Relaxed structures: Fm-3m Au(111) on R-3m Bi3Se4(0001)

9 cells of Au(111) on 4 of Bi3Se4(0001), with [01-1] along [1-210]; the film is strained by −0.8% and −0.8% in the plane and +1.1% along its normal. The learned potential PET-MAD placed the film on the substrate, for up to three pairs of terminations. DFT then relaxed up to 6 Å on each side of the interface, with the rest of the substrate held and the rest of the film rigid, and the same atoms of each slab alone.

The interface (Au45Bi12Se16), relaxed in r2SCAN+rVV10:
73
Lattice="8.6541 0 0 -4.327 7.4947 0 0 0 35.84" pbc="T T F"
Se 4.325 0.002 6.75
Se 8.652 0.002 6.75
Se 2.162 3.749 6.75
Se 6.489 3.749 6.75
Bi 0.001 2.499 8.143
Bi 4.328 2.499 8.143
Bi -2.163 6.246 8.143
Bi 2.164 6.246 8.143
Se 2.163 1.25 10.128
Se 6.49 1.25 10.128
Se -0.001 4.997 10.128
Se 4.326 4.997 10.128
Bi 0 0 11.759
Bi 4.327 0 11.759
Bi -2.163 3.747 11.759
Bi 2.164 3.747 11.759
Se 0.015 2.49 13.352
Se 4.394 2.488 13.361
Se -2.119 6.193 13.362
Se 2.195 6.226 13.365
Bi 2.165 1.247 15.265
Bi 6.478 1.275 15.372
Bi -0.028 4.997 15.366
Bi 4.336 4.993 15.378
Se 2.224 3.657 16.744
Se -2.095 3.706 16.845
Se -4.216 7.491 16.752
Se 0.005 7.494 16.763
Au 0.778 0.454 19.372
Au 3.661 0.459 19.384
Au 6.545 0.453 19.438
Au -0.655 2.95 19.421
Au 2.224 2.955 19.372
Au 5.1 2.953 19.436
Au -2.106 5.459 19.443
Au 0.782 5.457 19.436
Au 3.657 5.456 19.429
Au -0.624 1.27 21.817
Au 2.252 1.272 21.772
Au 5.134 1.272 21.824
Au -2.068 3.767 21.839
Au 0.817 3.765 21.816
Au 3.697 3.767 21.822
Au -3.513 6.269 21.825
Au -0.632 6.272 21.826
Au 2.256 6.267 21.834
Au 0.879 2.067 24.189
Au 3.763 2.067 24.189
Au 6.648 2.067 24.189
Au -0.564 4.565 24.189
Au 2.321 4.565 24.189
Au 5.206 4.565 24.189
Au -2.006 7.064 24.189
Au 0.878 7.064 24.189
Au 3.763 7.064 24.189
Au 0.882 0.4 26.59
Au 3.767 0.4 26.59
Au 6.652 0.4 26.59
Au -0.56 2.898 26.59
Au 2.325 2.898 26.59
Au 5.209 2.898 26.59
Au -2.002 5.396 26.59
Au 0.882 5.396 26.59
Au 3.767 5.396 26.59
Au -0.56 1.234 29.051
Au 2.324 1.234 29.051
Au 5.209 1.234 29.051
Au -2.003 3.732 29.051
Au 0.882 3.732 29.051
Au 3.767 3.732 29.051
Au -3.445 6.231 29.051
Au -0.561 6.231 29.051
Au 2.324 6.231 29.051

The strained slab of Fm-3m Au(111) alone (Au45), relaxed in r2SCAN+rVV10:
45
Lattice="8.6541 0 0 -4.327 7.4947 0 0 0 23.04" pbc="T T F"
Au 0.758 0.476 6.726
Au 3.643 0.476 6.726
Au 6.528 0.476 6.726
Au -0.684 2.974 6.726
Au 2.201 2.974 6.726
Au 5.085 2.974 6.726
Au -2.127 5.473 6.726
Au 0.758 5.473 6.726
Au 3.643 5.472 6.726
Au -0.673 1.303 9.142
Au 2.211 1.303 9.142
Au 5.096 1.303 9.142
Au -2.116 3.802 9.142
Au 0.769 3.801 9.142
Au 3.654 3.802 9.142
Au -3.558 6.3 9.142
Au -0.673 6.3 9.142
Au 2.212 6.3 9.142
Au 0.809 2.116 11.525
Au 3.694 2.116 11.525
Au 6.578 2.116 11.525
Au -0.633 4.614 11.525
Au 2.251 4.614 11.525
Au 5.136 4.614 11.525
Au -2.076 7.113 11.525
Au 0.809 7.113 11.525
Au 3.694 7.113 11.525
Au 0.813 0.449 13.926
Au 3.697 0.449 13.926
Au 6.582 0.449 13.926
Au -0.63 2.947 13.926
Au 2.255 2.947 13.926
Au 5.14 2.947 13.926
Au -2.072 5.445 13.926
Au 0.813 5.445 13.926
Au 3.697 5.445 13.926
Au -0.63 1.283 16.387
Au 2.255 1.283 16.387
Au 5.139 1.283 16.387
Au -2.072 3.781 16.387
Au 0.812 3.781 16.387
Au 3.697 3.781 16.387
Au -3.515 6.28 16.387
Au -0.63 6.28 16.387
Au 2.255 6.28 16.387
